Relaxed structures from a DFT study of gaseous AsH(iPr); name: hydrido(isopropyl)arsenic

They can include metastable forms and fragments. An ion may have rearranged or come apart. Learned potentials proposed many of the starting structures.

The neutral form of AsH(iPr) (1 As, 3 C and 8 H atoms, doublet), relaxed in ωB97X-D3(BJ):
12
pbc="F F F"
As -1.874 -0.39 1.027
H -1.82 1.135 1.044
C -0.237 0.094 -1.311
C -0.157 -0.555 0.07
C 0.989 0.024 0.898
H -1.047 -0.325 -1.913
H 0.701 -0.054 -1.858
H -0.406 1.171 -1.222
H -0.003 -1.632 -0.05
H 1.945 -0.124 0.386
H 1.057 -0.445 1.883
H 0.852 1.1 1.046

The cation of AsH(iPr) (1 As, 3 C and 8 H atoms, charge +1, singlet), relaxed in ωB97X-D3(BJ):
12
pbc="F F F"
As 1.364 1.136 0.433
H 1.215 2.234 -0.604
C 0.466 -0.291 -1.033
C -0.365 0.343 0.083
C -0.894 -0.602 1.144
H 1.63 -0.025 -0.985
H 0.221 0.056 -2.034
H 0.566 -1.371 -0.931
H -1.093 1.049 -0.303
H -1.665 -1.245 0.714
H -1.34 -0.045 1.969
H -0.103 -1.241 1.547

The anion of AsH(iPr) (1 As, 3 C and 8 H atoms, charge -1, singlet), relaxed in ωB97X-D3(BJ):
12
pbc="F F F"
As -1.296 1.662 0.728
H -2.307 0.824 -0.075
C 0.564 0.341 -1.159
C 0.223 0.413 0.329
C 0.007 -0.995 0.885
H 1.429 -0.315 -1.355
H 0.777 1.334 -1.558
H -0.291 -0.056 -1.718
H 1.077 0.861 0.855
H 0.871 -1.654 0.693
H -0.181 -0.965 1.96
H -0.872 -1.451 0.415

The neutral form of As(iPr) (1 As, 3 C and 7 H atoms, triplet), relaxed in ωB97X-D3(BJ):
11
pbc="F F F"
As 1.775 -1.498 0.274
C -0.042 0.561 1.169
C 0.045 -0.563 0.136
C -0.172 -0.042 -1.286
H -1.016 1.059 1.112
H 0.73 1.316 0.989
H 0.087 0.187 2.188
H -0.72 -1.314 0.361
H -1.147 0.45 -1.368
H 0.595 0.692 -1.552
H -0.135 -0.848 -2.022

The cation of As(iPr) (1 As, 3 C and 7 H atoms, charge +1, doublet), relaxed in ωB97X-D3(BJ):
11
pbc="F F F"
As 1.281 -1.555 -0.331
C 0.057 0.616 1.265
C -0.202 -0.495 0.259
C -0.166 -0.092 -1.224
H -0.784 1.313 1.258
H 0.967 1.172 1.026
H 0.151 0.209 2.271
H -1.073 -1.106 0.49
H -1.025 -0.436 -1.797
H 0.087 0.958 -1.367
H 0.706 -0.584 -1.849

The anion of As(iPr) (1 As, 3 C and 7 H atoms, charge -1, doublet), relaxed in ωB97X-D3(BJ):
11
pbc="F F F"
As 0.977 0.413 2.164
C -1.153 -0.483 0.313
C 0.36 -0.267 0.376
C 0.814 0.614 -0.789
H -1.479 -1.169 1.097
H -1.678 0.466 0.475
H -1.474 -0.881 -0.665
H 0.85 -1.245 0.277
H 0.392 1.621 -0.689
H 0.491 0.21 -1.764
H 1.9 0.72 -0.794
